Relaxed structures from a DFT study of the midpoint of the slip by 1/6[11-2] on (111) in a random fcc Ag0.917Sn0.083 alloy

They can include metastable forms and reference structures, such as a clean host or a free molecule. Learned potentials proposed many of the starting structures, and made any amorphous part.

The alloy (Ag66Sn6), relaxed in r2SCAN with the slip held at 50% of its length:
72
Lattice="8.7961 -5.0784 0 0 10.1569 0 -0.733 0.4232 14.4363" pbc="T T T"
Sn 8.03 3.924 1.216
Ag 6.533 -3.745 1.348
Ag 8.065 -1.272 1.332
Ag 6.575 1.253 1.314
Ag 5.07 3.841 1.345
Ag 0.779 6.32 1.337
Ag 2.231 -1.267 1.374
Ag 5.144 -1.265 1.371
Ag 0.729 1.322 1.365
Ag 3.664 1.287 1.377
Ag 2.193 3.811 1.357
Ag 3.658 6.358 1.36
Ag 8.044 -2.965 3.738
Ag 6.552 -0.458 3.723
Ag 3.659 -0.422 3.748
Ag 2.194 2.112 3.735
Ag 5.088 2.116 3.736
Sn 8.056 2.12 3.733
Ag 0.756 4.619 3.727
Ag 3.65 4.652 3.75
Ag 6.552 4.696 3.743
Ag 2.23 7.197 3.745
Ag 0.761 -0.393 3.756
Ag 5.107 7.197 3.751
Ag 6.559 -2.176 6.13
Ag 2.197 0.403 6.122
Ag 5.084 0.403 6.147
Ag 0.74 2.897 6.097
Ag 3.666 2.942 6.112
Ag 6.553 2.984 6.149
Ag 2.23 5.509 6.127
Ag 5.128 5.496 6.12
Ag 8.055 5.495 6.135
Ag 3.666 8.034 6.137
Sn 8.033 0.326 6.233
Ag 0.761 8.059 6.153
Ag 2.22 -1.272 8.512
Ag 5.13 -1.291 8.542
Ag 0.727 1.231 8.513
Ag 3.68 1.224 8.53
Ag 6.557 1.267 8.549
Ag 5.157 3.814 8.514
Ag 8.069 3.831 8.503
Ag 6.592 6.325 8.52
Ag 0.769 6.375 8.544
Ag 3.695 6.368 8.531
Ag 8.038 -1.346 8.578
Sn 2.228 3.786 8.568
Ag 5.157 -2.965 10.919
Ag 8.057 -2.96 10.911
Ag 6.593 -0.45 10.93
Ag 0.755 -0.412 10.879
Ag 3.704 -0.444 10.899
Ag 2.202 2.11 10.929
Ag 5.108 2.117 10.922
Sn 8.073 2.124 10.927
Ag 6.582 4.679 10.906
Ag 2.264 7.197 10.932
Ag 0.749 4.647 10.962
Ag 3.7 4.671 10.966
Ag 8.061 -4.591 13.224
Ag 3.71 -2.137 13.33
Ag 6.598 -2.104 13.311
Sn 2.231 0.435 13.304
Ag 5.169 0.405 13.324
Ag 8.066 0.422 13.344
Ag 0.712 3.008 13.325
Ag 3.668 2.999 13.329
Ag 6.563 2.96 13.292
Ag 5.118 5.524 13.304
Ag 0.764 8.037 13.335
Ag 2.204 5.516 13.353

The alloy (Ag66Sn6), relaxed in r2SCAN with the slip held at 50% of its length:
72
Lattice="8.7961 -5.0784 0 0 10.1569 0 0 -0.8464 14.4312" pbc="T T T"
Ag 8.783 -1.679 1.243
Ag 7.277 0.815 1.194
Ag 1.501 5.892 1.189
Ag 4.406 5.928 1.248
Ag 7.301 -4.15 1.281
Ag 2.94 -1.716 1.306
Ag 5.838 -1.687 1.266
Ag 1.463 0.949 1.316
Ag 4.394 0.864 1.279
Ag 2.95 3.417 1.264
Ag 5.841 3.404 1.276
Sn 8.773 3.454 1.277
Sn 8.788 0.861 3.646
Ag 7.287 -1.763 3.704
Ag 4.394 -1.686 3.739
Ag 2.954 0.843 3.738
Ag 5.844 0.849 3.711
Ag 1.488 3.315 3.699
Ag 4.385 3.388 3.733
Ag 2.938 5.94 3.695
Ag 5.822 5.921 3.733
Ag 8.776 -4.231 3.75
Ag 7.281 3.435 3.784
Ag 1.488 8.519 3.785
Ag 7.286 -3.449 6.131
Ag 2.936 -0.871 6.129
Ag 5.824 -0.87 6.124
Ag 1.476 1.617 6.101
Ag 4.415 1.672 6.097
Ag 7.301 1.71 6.136
Ag 2.956 4.246 6.089
Ag 5.853 4.229 6.128
Ag 1.48 6.79 6.134
Ag 4.384 6.762 6.116
Sn 8.772 -0.927 6.171
Ag 8.785 4.228 6.152
Ag 5.856 -2.563 8.517
Ag 1.46 -0.035 8.527
Ag 4.419 -0.043 8.513
Ag 7.297 -0.006 8.517
Sn 2.964 2.516 8.521
Ag 5.898 2.544 8.508
Ag 1.499 5.099 8.516
Ag 4.425 5.097 8.514
Ag 7.326 5.061 8.532
Ag 0.008 7.64 8.506
Ag 2.947 7.614 8.502
Ag 8.764 -2.612 8.556
Ag 8.786 -4.236 10.926
Ag 4.429 -1.706 10.872
Ag 7.32 -1.726 10.9
Ag 2.949 0.848 10.92
Ag 5.852 0.849 10.906
Ag 1.482 3.362 10.924
Ag 4.441 3.403 10.94
Ag 7.327 3.418 10.914
Sn 0.009 5.918 10.907
Ag 2.99 5.928 10.904
Ag 5.881 5.927 10.914
Ag 1.477 8.488 10.888
Ag 7.321 -3.366 13.3
Ag 5.883 -0.855 13.287
Sn 2.948 -0.828 13.309
Ag 1.466 1.735 13.305
Ag 4.432 1.739 13.308
Ag 7.308 1.707 13.301
Ag 0.005 4.201 13.296
Ag 2.959 4.233 13.294
Ag 5.872 4.257 13.305
Ag 8.766 4.292 13.301
Ag 1.487 6.759 13.292
Ag 4.416 6.755 13.298

The alloy (Ag66Sn6), relaxed in r2SCAN with the slip held at 50% of its length:
72
Lattice="8.7961 -5.0784 0 0 10.1569 0 0.733 0.4232 14.4369" pbc="T T T"
Ag 8.791 -1.682 1.249
Ag 7.281 0.817 1.222
Ag 5.819 3.401 1.236
Sn 8.772 3.483 1.164
Ag 1.495 5.919 1.243
Ag 5.858 -1.699 1.251
Ag 1.465 0.912 1.279
Ag 4.394 0.862 1.258
Ag 2.929 3.413 1.262
Ag 4.404 5.932 1.252
Ag 7.297 5.983 1.261
Ag 2.962 8.463 1.254
Ag 4.387 -0.852 3.635
Ag 7.258 -0.9 3.633
Ag 2.932 1.707 3.627
Ag 5.798 1.67 3.64
Sn 8.732 1.665 3.65
Ag 1.49 4.224 3.626
Ag 4.402 4.239 3.637
Ag 2.988 6.79 3.631
Ag 8.8 -3.365 3.659
Ag 7.292 4.265 3.666
Ag 5.867 6.762 3.659
Ag 1.503 9.345 3.663
Ag 8.02 -2.161 6.121
Ag 5.133 -2.121 6.096
Ag 0.712 0.398 6.114
Ag 3.637 0.4 6.074
Ag 6.525 0.386 6.122
Ag 2.182 2.896 6.07
Ag 5.119 2.939 6.076
Ag 8.028 2.971 6.13
Ag 3.718 5.53 6.092
Ag 6.602 5.495 6.113
Ag 2.237 8.056 6.118
Sn 0.757 5.427 6.226
Ag 8.061 -3.832 8.508
Ag 3.691 -1.265 8.488
Ag 6.596 -1.294 8.511
Ag 2.188 1.232 8.483
Ag 5.142 1.231 8.493
Ag 8.019 1.257 8.508
Sn 3.688 3.787 8.523
Ag 6.622 3.808 8.489
Ag 2.246 6.378 8.532
Ag 5.169 6.373 8.509
Ag 0.738 8.902 8.48
Ag 0.704 3.734 8.566
Ag 6.624 -2.959 10.902
Ag 2.21 -0.411 10.851
Ag 5.175 -0.441 10.863
Ag 8.056 -0.449 10.909
Ag 0.726 2.116 10.901
Ag 3.675 2.118 10.887
Ag 6.575 2.116 10.894
Ag 2.218 4.64 10.943
Ag 5.17 4.674 10.929
Ag 8.05 4.682 10.884
Sn 0.733 7.191 10.898
Ag 3.731 7.194 10.903
Ag 0.703 0.496 13.235
Sn 3.688 0.451 13.246
Ag 5.163 -2.138 13.291
Ag 8.065 -2.095 13.301
Ag 6.626 0.415 13.298
Ag 2.196 3 13.307
Ag 5.145 3.006 13.29
Ag 8.021 2.97 13.274
Ag 0.742 5.48 13.32
Ag 3.684 5.504 13.317
Ag 6.597 5.523 13.283
Ag 2.233 8.017 13.278

The alloy (Ag66Sn6), relaxed in r2SCAN with the slip held at 50% of its length:
72
Lattice="8.7961 -5.0784 0 0 10.1569 0 -0.733 0.4232 14.444" pbc="T T T"
Sn -0.034 8.559 1.131
Ag 7.296 -4.17 1.237
Ag 2.965 -1.703 1.244
Ag 5.862 -1.692 1.241
Ag 7.287 0.824 1.203
Ag -0.005 3.396 1.229
Ag 5.813 3.408 1.224
Ag 1.497 5.907 1.217
Ag 4.4 5.934 1.239
Ag 1.47 0.91 1.268
Ag 4.397 0.865 1.256
Ag 2.927 3.409 1.251
Ag 4.389 -0.854 3.619
Ag 7.272 -0.885 3.61
Ag 1.494 -0.816 3.64
Ag -0.008 1.701 3.631
Ag 2.941 1.689 3.623
Ag 5.825 1.686 3.624
Ag 1.484 4.206 3.621
Ag 4.394 4.229 3.624
Ag 7.282 4.279 3.639
Sn -0.028 6.781 3.625
Ag 2.961 6.767 3.633
Ag 5.848 6.768 3.633
Ag 7.292 -2.583 6.025
Ag -0.002 0.007 6.018
Ag 2.921 -0.03 6.005
Ag 5.79 -0.019 6.037
Ag 1.514 2.471 5.98
Ag 4.42 2.512 6.006
Ag 2.987 5.057 6.001
Ag 5.866 5.09 6.018
Ag 1.471 7.625 6.043
Ag 4.384 7.605 6.019
Ag 7.275 2.582 6.053
Sn -0.043 4.977 6.129
Ag 2.212 -1.277 8.473
Ag 5.121 -1.304 8.503
Ag 3.697 1.207 8.471
Ag 0.735 1.258 8.479
Ag 6.559 1.258 8.484
Sn 2.25 3.772 8.521
Ag 5.189 3.803 8.465
Ag 8.082 3.841 8.461
Ag 6.597 6.334 8.497
Ag 0.734 6.382 8.508
Ag 3.691 6.35 8.49
Ag 7.996 -1.31 8.581
Ag 0.744 -0.406 10.846
Ag 5.153 -2.96 10.892
Ag 8.053 -2.957 10.893
Ag 3.695 -0.445 10.853
Ag 6.578 -0.441 10.911
Ag 2.213 2.109 10.889
Ag 5.108 2.117 10.878
Sn 8.07 2.116 10.888
Ag 0.761 4.636 10.917
Ag 3.717 4.673 10.922
Ag 6.592 4.684 10.874
Ag 2.259 7.188 10.885
Ag 8.034 -4.578 13.225
Ag 6.592 -2.095 13.288
Sn 2.226 0.447 13.252
Ag 5.153 0.417 13.292
Ag 8.073 0.4 13.3
Ag 0.728 3.002 13.297
Ag 3.682 3.006 13.287
Ag 6.555 2.968 13.262
Ag 2.22 5.502 13.3
Ag 5.135 5.526 13.278
Ag 0.77 8.016 13.267
Ag 3.696 8.018 13.282

The alloy (Ag66Sn6), relaxed in r2SCAN with the slip held at 50% of its length:
72
Lattice="8.7961 -5.0784 0 0 10.1569 0 0 -0.8464 14.4291" pbc="T T T"
Sn 8.763 3.496 1.119
Ag 7.296 -4.172 1.227
Ag 2.964 -1.706 1.238
Ag 5.861 -1.691 1.236
Ag 8.788 -1.682 1.222
Ag 7.289 0.825 1.203
Ag 2.931 3.408 1.242
Ag 5.815 3.403 1.219
Ag 1.491 5.904 1.212
Ag 4.401 5.93 1.238
Ag 1.469 0.913 1.254
Ag 4.399 0.863 1.253
Ag 5.848 -3.383 3.62
Ag 8.781 -3.383 3.616
Ag 7.283 -0.884 3.604
Ag 1.491 -0.812 3.628
Ag 4.39 -0.845 3.613
Ag 2.93 1.695 3.619
Ag 5.818 1.692 3.62
Sn 8.786 1.685 3.62
Ag 1.493 4.198 3.613
Ag 4.387 4.233 3.628
Ag 7.276 4.269 3.634
Ag 2.963 6.77 3.622
Ag 8.782 -5.082 6.002
Ag 7.296 -2.6 6.015
Ag 4.4 -2.542 5.998
Ag 2.934 -0.018 5.991
Ag 5.824 -0.02 6.012
Ag 1.475 2.466 5.989
Ag 4.398 2.52 5.991
Ag 7.284 2.566 6.032
Ag 2.962 5.086 6.015
Ag 5.853 5.078 6.004
Ag 1.487 7.644 6.019
Sn 8.772 -0.118 6.14
Ag 7.308 -4.264 8.398
Ag 2.956 -1.687 8.372
Ag 5.884 -1.711 8.406
Ag 1.471 0.776 8.389
Ag 4.425 0.787 8.386
Ag 7.306 0.863 8.409
Ag 5.871 3.392 8.402
Ag 8.78 3.424 8.38
Ag 1.498 5.998 8.416
Ag 4.412 5.971 8.402
Ag 8.789 -1.822 8.492
Sn 2.96 3.349 8.455
Ag 4.431 -1.711 10.82
Ag 2.955 0.85 10.844
Ag 0.001 0.87 10.827
Ag 1.477 8.498 10.802
Ag 7.318 -1.738 10.905
Ag 5.845 0.841 10.865
Sn 8.793 0.838 10.86
Ag 1.489 3.352 10.94
Ag 4.437 3.394 10.929
Ag 7.327 3.425 10.852
Ag 2.986 5.932 10.883
Ag 5.883 5.921 10.872
Sn 2.965 -0.821 13.235
Ag 7.292 1.702 13.239
Ag 8.771 4.312 13.176
Ag 1.494 6.755 13.242
Ag 7.331 -3.374 13.272
Ag 5.889 -0.852 13.275
Ag 1.462 1.72 13.277
Ag 4.411 1.733 13.27
Ag 0.004 4.211 13.284
Ag 2.952 4.241 13.292
Ag 5.863 4.252 13.263
Ag 4.43 6.752 13.264

The alloy (Ag66Sn6), relaxed in r2SCAN with the slip held at 50% of its length:
72
Lattice="8.7961 -5.0784 0 0 10.1569 0 0.733 0.4232 14.4366" pbc="T T T"
Sn 8.767 3.489 1.102
Ag 5.861 -1.694 1.216
Ag 8.787 -1.688 1.205
Ag 7.289 0.826 1.196
Ag 1.473 0.909 1.245
Ag 4.398 0.863 1.235
Ag 2.931 3.407 1.223
Ag 5.818 3.411 1.208
Ag 1.491 5.905 1.195
Ag 4.396 5.933 1.211
Ag 7.29 5.984 1.21
Ag 2.966 8.458 1.223
Ag 8.782 -3.385 3.603
Ag 7.28 -0.888 3.59
Ag 4.391 -0.846 3.602
Ag 2.932 1.694 3.605
Ag 5.818 1.693 3.608
Sn 8.78 1.691 3.606
Ag 1.492 4.199 3.589
Ag 4.39 4.233 3.607
Ag 7.28 4.274 3.618
Ag 2.964 6.77 3.601
Ag 5.847 6.772 3.6
Ag 1.491 9.342 3.62
Ag 7.292 -2.601 5.993
Ag 2.931 -0.021 5.984
Ag 5.815 -0.022 6.011
Ag 1.472 2.477 5.965
Ag 4.399 2.522 5.977
Ag 7.285 2.559 6.022
Ag 2.963 5.084 5.985
Ag 5.863 5.074 5.986
Ag 8.791 5.07 6.002
Ag 1.499 7.637 6.013
Ag 4.399 7.609 5.988
Sn 8.759 -0.095 6.104
Ag 8.765 -1.769 8.449
Ag 5.861 -1.718 8.393
Ag 1.457 0.806 8.376
Ag 4.415 0.808 8.39
Ag 7.294 0.843 8.422
Sn 2.965 3.366 8.428
Ag 5.893 3.392 8.391
Ag 8.802 3.403 8.368
Ag 4.428 5.945 8.383
Ag 7.324 5.899 8.384
Ag 1.504 5.951 8.403
Ag 2.951 8.464 8.372
Ag 4.42 -0.87 10.744
Ag 8.78 -3.391 10.775
Ag 7.303 -0.874 10.795
Ag 2.924 1.695 10.782
Ag 5.852 1.691 10.795
Sn 8.821 1.687 10.803
Ag 1.477 4.22 10.823
Ag 4.449 4.259 10.827
Ag 7.34 4.259 10.786
Ag 3.001 6.781 10.786
Ag 5.889 6.769 10.77
Ag 1.485 9.322 10.752
Ag 5.151 -2.134 13.236
Ag 8.056 -2.102 13.249
Ag 0.708 0.492 13.181
Sn 3.696 0.454 13.206
Ag 8.037 2.968 13.239
Ag 6.586 5.521 13.234
Ag 2.234 8.018 13.239
Ag 6.623 0.419 13.284
Ag 2.196 2.997 13.27
Ag 5.159 3.008 13.272
Ag 0.745 5.483 13.284
Ag 3.672 5.505 13.267

The alloy (Ag66Sn6), relaxed in r2SCAN with the slip held at 50% of its length:
72
Lattice="8.7954 -5.078 0 0 10.1561 0 -0.733 0.4232 14.4355" pbc="T T T"
Ag 6.647 -3.836 1.306
Ag 8.05 -1.268 1.338
Ag 0.742 1.242 1.347
Sn 2.223 3.815 1.33
Ag 5.2 3.799 1.347
Ag 0.706 6.375 1.337
Ag 3.676 6.36 1.31
Ag 5.122 -1.271 1.351
Ag 3.684 1.258 1.381
Ag 6.618 1.293 1.388
Ag 8.087 3.811 1.362
Ag 2.182 8.892 1.357
Ag 8.091 -2.968 3.742
Sn 5.163 -2.943 3.705
Ag 0.727 -0.397 3.749
Ag 6.614 -0.385 3.742
Ag 8.06 2.141 3.74
Ag 3.702 4.629 3.73
Ag 6.627 4.635 3.75
Ag 0.697 4.659 3.711
Ag 2.168 7.271 3.684
Ag 3.656 -0.383 3.757
Ag 2.205 2.099 3.764
Ag 5.149 2.116 3.761
Sn 2.162 5.596 6.028
Ag 8.061 -4.65 6.147
Ag 2.194 0.431 6.13
Ag 5.129 0.444 6.148
Ag 8.013 0.445 6.122
Ag 0.688 2.943 6.111
Ag 3.698 2.943 6.12
Ag 6.598 2.971 6.144
Ag 5.162 5.496 6.148
Ag 0.695 8.102 6.139
Ag 3.671 -2.053 6.167
Ag 6.597 -2.099 6.156
Ag 5.131 -1.27 8.527
Ag 8.016 -1.27 8.524
Ag 0.683 1.228 8.514
Ag 3.69 1.238 8.513
Ag 6.59 1.269 8.53
Sn 2.183 3.81 8.526
Ag 5.162 3.81 8.532
Ag 8.045 3.808 8.532
Ag 6.589 6.346 8.525
Ag 0.683 6.389 8.543
Ag 3.691 6.381 8.543
Ag 2.185 8.886 8.529
Ag 8.017 -2.988 10.924
Ag 3.671 -0.486 10.888
Ag 6.596 -0.44 10.898
Ag 5.165 2.122 10.909
Ag 8.06 2.117 10.916
Ag 6.594 4.646 10.921
Ag 0.692 4.675 10.936
Ag 3.689 4.674 10.937
Ag 2.19 7.188 10.927
Ag 5.13 7.172 10.909
Ag 0.693 9.673 10.922
Sn 2.17 2.012 11.03
Ag 6.624 -2.161 13.297
Ag 8.088 0.427 13.285
Ag 0.706 2.956 13.33
Ag 3.7 2.984 13.33
Ag 6.617 2.98 13.332
Ag 2.211 5.52 13.285
Ag 5.137 5.497 13.302
Ag 8.051 5.482 13.334
Ag 0.726 8.026 13.319
Ag 3.662 8.005 13.298
Ag 2.174 0.354 13.387
Sn 5.162 0.392 13.363

The alloy (Ag66Sn6), relaxed in r2SCAN with the slip held at 50% of its length:
72
Lattice="8.7954 -5.078 0 0 10.1561 0 0 -0.8463 14.4281" pbc="T T T"
Ag 7.368 -4.24 1.206
Ag 1.454 5.97 1.229
Ag 4.421 5.958 1.194
Ag 2.933 -1.716 1.307
Ag 5.887 -1.696 1.29
Ag 8.777 -1.687 1.269
Ag 1.462 0.807 1.282
Ag 4.409 0.812 1.332
Ag 7.362 0.864 1.314
Sn 2.929 3.394 1.274
Ag 5.917 3.378 1.251
Ag 0.019 8.467 1.262
Ag 2.925 6.053 3.642
Ag 4.402 -1.622 3.744
Ag 7.356 -1.633 3.748
Ag 0.007 0.841 3.731
Ag 4.43 3.313 3.718
Ag 7.344 3.339 3.731
Ag 1.442 3.369 3.725
Ag 0.019 5.942 3.728
Sn 5.892 5.961 3.679
Ag 1.444 8.495 3.736
Ag 2.915 0.808 3.754
Ag 5.888 0.841 3.762
Sn 2.907 4.35 5.994
Ag 7.33 -3.366 6.143
Ag 2.918 -0.843 6.131
Ag 5.865 -0.828 6.143
Ag 8.755 -0.827 6.121
Ag 1.42 1.666 6.102
Ag 4.419 1.666 6.114
Ag 7.331 1.695 6.135
Ag 5.894 4.225 6.119
Ag 8.784 4.232 6.13
Ag 1.432 6.832 6.119
Ag 4.407 6.844 6.145
Ag 5.862 -2.541 8.515
Ag 8.749 -2.538 8.513
Ag 1.412 -0.037 8.5
Ag 4.423 -0.034 8.506
Ag 7.321 -0.001 8.521
Sn 2.922 2.547 8.514
Ag 5.894 2.541 8.511
Ag 8.779 2.536 8.514
Ag 1.419 5.115 8.53
Ag 4.425 5.112 8.52
Ag 7.318 5.077 8.506
Ag 2.916 7.614 8.517
Ag 8.746 -4.249 10.914
Ag 4.401 -1.76 10.879
Ag 7.33 -1.709 10.88
Ag 8.792 0.845 10.898
Ag 5.896 0.86 10.896
Ag 1.425 3.406 10.93
Ag 4.423 3.406 10.921
Ag 7.332 3.38 10.896
Ag 2.924 5.913 10.911
Ag 5.863 5.902 10.892
Ag 1.432 8.404 10.906
Sn 2.898 0.736 11.014
Ag 7.343 -3.426 13.292
Sn 5.896 -0.872 13.328
Ag 1.428 1.683 13.323
Ag 4.425 1.709 13.32
Ag 7.361 1.712 13.298
Ag 0.025 4.237 13.287
Ag 5.883 4.223 13.271
Ag 8.794 4.211 13.299
Ag 2.936 4.252 13.279
Ag 4.394 6.743 13.285
Ag 1.467 6.759 13.291
Ag 2.906 -0.926 13.386

The alloy (Ag66Sn6), relaxed in r2SCAN with the slip held at 50% of its length:
72
Lattice="8.7954 -5.078 0 0 10.1561 0 0.733 0.4232 14.443" pbc="T T T"
Ag 5.877 -1.685 1.242
Sn 2.939 3.385 1.243
Ag 5.924 3.392 1.247
Ag 8.817 3.383 1.239
Ag 1.447 5.942 1.221
Ag 4.425 5.944 1.214
Ag 7.381 5.907 1.21
Ag 2.921 8.458 1.239
Ag 8.772 -1.694 1.253
Ag 1.461 0.818 1.258
Ag 4.408 0.829 1.285
Ag 7.36 0.868 1.279
Ag 8.786 1.728 3.628
Ag 1.428 4.244 3.648
Ag 4.399 4.198 3.623
Ag 7.355 4.23 3.641
Ag 2.865 6.812 3.55
Sn 5.915 6.808 3.61
Ag 1.466 9.324 3.634
Ag 8.853 -3.379 3.666
Ag 4.4 -0.834 3.652
Ag 7.362 -0.784 3.661
Ag 2.951 1.661 3.67
Ag 5.876 1.7 3.659
Sn 3.621 5.603 6.003
Ag 8.085 -2.089 6.125
Ag 0.735 0.412 6.113
Ag 3.663 0.417 6.113
Ag 6.586 0.453 6.126
Ag 2.144 2.92 6.078
Ag 5.136 2.955 6.088
Ag 8.049 2.975 6.112
Ag 0.659 5.521 6.094
Ag 6.651 5.523 6.13
Ag 2.161 8.084 6.106
Ag 5.178 -2.047 6.151
Ag 8.058 -3.805 8.507
Ag 3.657 -1.278 8.5
Ag 6.605 -1.265 8.508
Ag 2.151 1.223 8.492
Ag 5.159 1.239 8.491
Ag 8.053 1.277 8.512
Ag 0.694 3.816 8.507
Sn 3.637 3.798 8.506
Ag 6.625 3.813 8.498
Ag 2.141 6.386 8.521
Ag 5.149 6.374 8.51
Ag 0.717 8.89 8.498
Ag 6.592 -2.986 10.88
Ag 2.164 -0.486 10.893
Ag 5.135 -0.487 10.863
Ag 8.062 -0.442 10.875
Ag 0.682 2.094 10.907
Ag 6.63 2.126 10.887
Ag 8.065 4.645 10.892
Ag 2.156 4.678 10.928
Ag 5.161 4.673 10.914
Ag 0.731 7.193 10.89
Ag 3.66 7.184 10.902
Sn 3.631 2.021 11
Ag 5.126 -2.155 13.278
Ag 8.079 -2.16 13.288
Ag 0.736 0.399 13.297
Sn 6.624 0.399 13.323
Ag 2.157 2.956 13.313
Ag 5.168 2.987 13.308
Ag 8.093 2.985 13.293
Ag 0.755 5.507 13.283
Ag 3.675 5.524 13.274
Ag 6.617 5.5 13.275
Ag 2.194 8.019 13.287
Ag 3.636 0.346 13.35

The alloy (Ag66Sn6), relaxed in r2SCAN with the slip held at 50% of its length:
72
Lattice="8.7954 -5.078 0 0 10.1561 0 -0.733 0.4232 14.4359" pbc="T T T"
Ag 7.369 -4.25 1.204
Ag 5.873 -1.695 1.246
Ag 1.452 0.819 1.248
Ag -0.022 3.385 1.239
Sn 2.932 3.389 1.234
Ag 5.929 3.386 1.229
Ag 4.416 5.94 1.19
Ag 1.458 5.95 1.224
Ag 0.027 8.46 1.23
Ag 2.925 8.464 1.232
Ag 4.409 0.834 1.281
Ag 7.373 0.865 1.27
Sn 5.887 -3.364 3.609
Ag 1.464 -0.823 3.625
Ag 4.387 -0.808 3.649
Ag 7.34 -0.807 3.64
Ag 0.024 1.694 3.644
Ag 5.889 1.689 3.644
Ag 1.422 4.244 3.624
Ag 4.444 4.202 3.6
Ag 7.368 4.207 3.623
Ag -0.001 6.795 3.622
Ag 2.903 6.846 3.566
Ag 2.936 1.678 3.653
Sn 2.956 5.153 5.907
Ag 0.005 0.007 6.02
Ag 2.911 0.025 6.018
Ag 1.431 2.531 6.002
Ag 4.436 2.524 6.014
Ag 7.331 2.544 6.036
Ag -0.072 5.116 6.011
Ag 5.916 5.05 6.041
Ag 1.423 7.662 6.012
Ag 4.381 -2.473 6.062
Ag 7.318 -2.515 6.057
Ag 5.836 0.023 6.059
Ag 5.131 -1.284 8.506
Ag 7.996 -1.246 8.492
Ag 0.694 1.237 8.466
Ag 3.701 1.235 8.469
Ag 6.585 1.275 8.497
Sn 2.135 3.836 8.482
Ag 5.187 3.79 8.501
Ag 8.065 3.818 8.473
Ag 6.6 6.34 8.495
Ag 0.661 6.401 8.5
Ag 3.688 6.356 8.506
Ag 2.202 8.866 8.473
Ag 8.018 -2.978 10.896
Ag 3.663 -0.489 10.853
Ag 6.593 -0.438 10.874
Ag 5.161 2.117 10.878
Ag 8.057 2.122 10.881
Ag 6.603 4.648 10.88
Ag 0.684 4.684 10.91
Ag 3.693 4.66 10.889
Ag 2.194 7.183 10.883
Ag 5.128 7.166 10.87
Ag 0.699 9.674 10.871
Sn 2.175 2.018 10.968
Ag 2.208 5.522 13.249
Ag 6.611 -2.16 13.279
Ag 2.169 0.35 13.333
Sn 5.154 0.396 13.323
Ag 8.091 0.431 13.271
Ag 0.691 2.954 13.295
Ag 3.698 2.985 13.291
Ag 6.629 2.984 13.278
Ag 5.15 5.498 13.252
Ag 8.062 5.479 13.285
Ag 0.735 8.019 13.267
Ag 3.661 8.002 13.262

The alloy (Ag66Sn6), relaxed in r2SCAN with the slip held at 50% of its length:
72
Lattice="8.7954 -5.078 0 0 10.1561 0 0 -0.8463 14.4302" pbc="T T T"
Ag 7.372 -4.249 1.193
Ag 2.921 -1.689 1.207
Ag 5.88 -1.694 1.214
Ag 8.783 -1.695 1.228
Ag 1.463 0.814 1.22
Ag 4.408 0.822 1.246
Sn 2.941 3.393 1.226
Ag 5.922 3.382 1.23
Ag 4.413 5.948 1.209
Ag 1.456 5.958 1.234
Ag 0.017 8.462 1.22
Ag 7.36 0.86 1.261
Sn 5.895 -3.362 3.612
Ag 1.462 -0.829 3.602
Ag 4.391 -0.811 3.606
Ag 7.35 -0.803 3.62
Ag 0.034 1.688 3.625
Ag 2.94 1.671 3.627
Ag 5.879 1.696 3.631
Ag 8.787 1.717 3.616
Ag 1.432 4.238 3.617
Ag 4.431 4.211 3.618
Ag 7.356 4.213 3.619
Ag 2.9 6.844 3.578
Ag 8.784 -5.075 6.006
Ag 4.407 -2.463 6.033
Ag 7.347 -2.518 6.036
Ag 2.921 0.004 5.981
Ag 5.868 0.025 6.004
Ag 8.755 0.024 6.009
Ag 1.437 2.522 5.997
Ag 4.411 2.521 6
Ag 7.315 2.548 6.017
Ag 5.888 5.064 6.045
Sn 2.907 5.159 5.963
Ag 1.422 7.681 6.002
Ag 1.417 0.797 8.349
Ag 4.42 0.792 8.348
Ag 7.317 -4.234 8.4
Ag 2.912 -1.693 8.383
Ag 5.885 -1.69 8.395
Ag 8.775 -1.696 8.422
Ag 7.326 0.84 8.394
Ag 5.87 3.37 8.438
Ag 8.754 3.389 8.4
Ag 1.423 5.994 8.43
Ag 4.419 5.995 8.434
Sn 2.924 3.371 8.488
Ag 4.395 -1.795 10.817
Ag 5.871 0.869 10.827
Ag 8.772 -4.25 10.857
Ag 7.326 -1.711 10.854
Sn 2.909 0.777 10.856
Ag 8.769 0.84 10.867
Ag 1.413 3.417 10.939
Ag 4.432 3.418 10.944
Ag 7.338 3.382 10.885
Ag 2.919 5.911 10.89
Ag 5.882 5.893 10.869
Ag 1.437 8.381 10.852
Ag 7.363 -3.432 13.256
Ag 2.902 -0.906 13.263
Sn 5.879 -0.865 13.255
Ag 1.443 1.678 13.263
Ag 4.419 1.705 13.272
Ag 7.348 1.709 13.266
Ag 0.019 4.24 13.277
Ag 5.891 4.231 13.27
Ag 2.936 4.262 13.268
Ag 4.398 6.728 13.259
Ag 1.457 6.751 13.264
Ag 0.008 9.285 13.259
